Relaxed surfaces of Sc3Se4 (C2/m)

Miller indices refer to the conventional cell with roughly a = 12.7 Å, b = 3.8 Å, c = 6.6 Å, beta = 100.0°. A slab's termination, or an adsorbate's site, needn't be the most stable one. Unless it was free, the lattice is the bulk crystal's, which may come from another functional.

A (31-1) slab (12 Sc and 16 Se atoms), relaxed in r2SCAN+rVV10:
28
Lattice="7.6451 0 0 -3.7332 7.6144 0 0 0 23.0651" pbc="T T F"
Se 0.141 0.11 7.018
Se 3.812 0.019 7.391
Se -0.013 3.807 7.396
Se 3.958 3.757 7.395
Sc 1.934 1.941 7.613
Sc -1.877 5.787 7.628
Sc 5.827 1.808 7.656
Sc 3.839 0.005 10.139
Sc 0.059 3.824 10.144
Se 1.941 1.914 10.199
Se 5.792 1.879 10.229
Sc 3.829 3.831 10.176
Se 1.962 5.72 10.178
Se -1.893 5.756 10.207
Se 3.767 0.021 12.836
Sc 5.72 1.895 12.927
Se 0.074 3.758 12.858
Se 3.864 3.794 12.888
Sc -1.878 5.69 12.922
Sc 1.997 5.683 12.889
Se 3.885 7.6 12.866
Sc 3.733 0.092 15.409
Sc 0.058 3.727 15.437
Sc 3.892 7.573 15.452
Se 5.748 1.881 15.675
Se -1.806 5.707 15.669
Se 1.868 5.757 15.67
Se 1.774 1.789 16.047

A (001) slab (6 Sc and 8 Se atoms), relaxed in r2SCAN+rVV10:
14
Lattice="3.8255 0 0 -1.9127 6.3526 0 0 0 26.2295" pbc="T T F"
Se 0 5.773 7.462
Sc 1.913 4.27 8.411
Se 0 2.407 8.978
Sc 1.913 0.663 9.83
Se 1.913 5.319 10.801
Sc 0 3.504 11.558
Se 1.913 1.764 12.256
Se 0 4.588 13.974
Sc 1.913 2.849 14.671
Se 0 1.034 15.428
Sc 0 5.69 16.4
Se 1.913 3.946 17.251
Sc 0 2.083 17.818
Se 1.913 0.58 18.767

A (201) slab (12 Sc and 16 Se atoms), relaxed in r2SCAN+rVV10:
28
Lattice="3.8255 0 0 -1.9127 10.004 0 0 0 30.3992" pbc="T T F"
Se 1.913 7.337 7.446
Se 0 0.959 8.11
Sc 0 8.973 8.187
Sc 1.913 2.55 9.151
Se 0 4.448 9.396
Sc 1.913 6.351 9.913
Se 0 8.148 10.609
Se 1.913 1.847 11.586
Sc 0 3.699 12.119
Se 1.913 5.578 12.564
Sc 0 7.406 13.19
Se 1.913 9.278 13.623
Sc 1.913 1.147 14.168
Se 0 2.983 14.671
Se 0 6.675 15.728
Sc 1.913 8.512 16.231
Se 1.913 0.38 16.776
Sc 0 2.253 17.209
Se 1.913 4.08 17.835
Sc 0 5.959 18.28
Se 1.913 7.811 18.813
Se 0 1.51 19.79
Sc 1.913 3.307 20.486
Se 0 5.21 21.004
Sc 1.913 7.108 21.249
Sc 0 0.686 22.212
Se 0 8.699 22.289
Se 1.913 2.322 22.954

A (101) slab (12 Sc and 16 Se atoms), relaxed in r2SCAN+rVV10:
28
Lattice="3.8255 0 0 0 15.3966 0 0 0 23.0181" pbc="T T F"
Se 1.913 9.728 7.092
Se 1.913 13.432 7.322
Se 1.913 1.76 7.392
Se 1.913 6.066 7.452
Sc 0 15.387 7.642
Sc 0 7.837 7.718
Sc 0 11.534 7.685
Sc 1.913 1.926 10.034
Se 0 3.862 10.137
Sc 1.913 5.803 10.08
Se 0 11.503 10.207
Sc 1.913 13.413 10.172
Se 0 15.38 10.243
Se 0 7.713 10.28
Se 1.913 1.925 12.739
Se 1.913 9.655 12.775
Sc 0 11.621 12.847
Se 1.913 13.531 12.811
Sc 0 3.835 12.939
Se 1.913 5.776 12.881
Sc 0 7.712 12.984
Sc 1.913 1.801 15.301
Sc 1.913 13.501 15.333
Sc 1.913 9.647 15.376
Se 0 3.571 15.566
Se 0 7.878 15.627
Se 0 11.602 15.696
Se 0 15.306 15.926

A (51-2) slab (18 Sc and 24 Se atoms), relaxed in r2SCAN+rVV10:
42
Lattice="8.4803 0 0 2.5027 9.8024 0 0 0 25.8256" pbc="T T F"
Se 8.317 8.764 7.434
Se 3.417 7.223 7.879
Sc 6.015 7.765 8.024
Se 6.827 5.399 8.192
Sc 9.285 6.477 8.351
Se 1.749 4.011 8.834
Sc 4.295 4.838 8.877
Se 5.026 2.33 9.278
Se 8.499 0.712 9.773
Sc 2.505 1.649 9.829
Sc 8.438 9.741 9.969
Se 5.886 8.939 10.324
Sc 3.373 8.077 10.549
Se 9.27 7.236 10.816
Se 4.254 5.616 11.318
Sc 1.648 4.741 11.533
Se 7.609 3.919 11.713
Sc 5.093 3.104 11.928
Se 2.536 2.32 12.299
Sc 8.464 1.469 12.385
Se 5.908 0.612 12.638
Se 3.373 8.822 13.188
Sc 9.298 7.966 13.441
Se 6.745 7.115 13.526
Sc 4.188 6.331 13.898
Se 1.672 5.515 14.113
Sc 7.633 4.693 14.293
Se 5.027 3.818 14.507
Se 8.491 2.198 15.009
Sc 5.908 1.357 15.276
Se 3.395 0.496 15.501
Sc 3.345 9.496 15.856
Sc 6.776 7.785 15.996
Se 9.262 8.722 16.053
Se 4.255 7.105 16.547
Sc 4.986 4.596 16.948
Se 7.532 5.423 16.992
Sc 8.476 2.958 17.475
Se 2.454 4.036 17.634
Sc 3.266 1.669 17.802
Se 5.864 2.212 17.947
Se 0.963 0.671 18.392
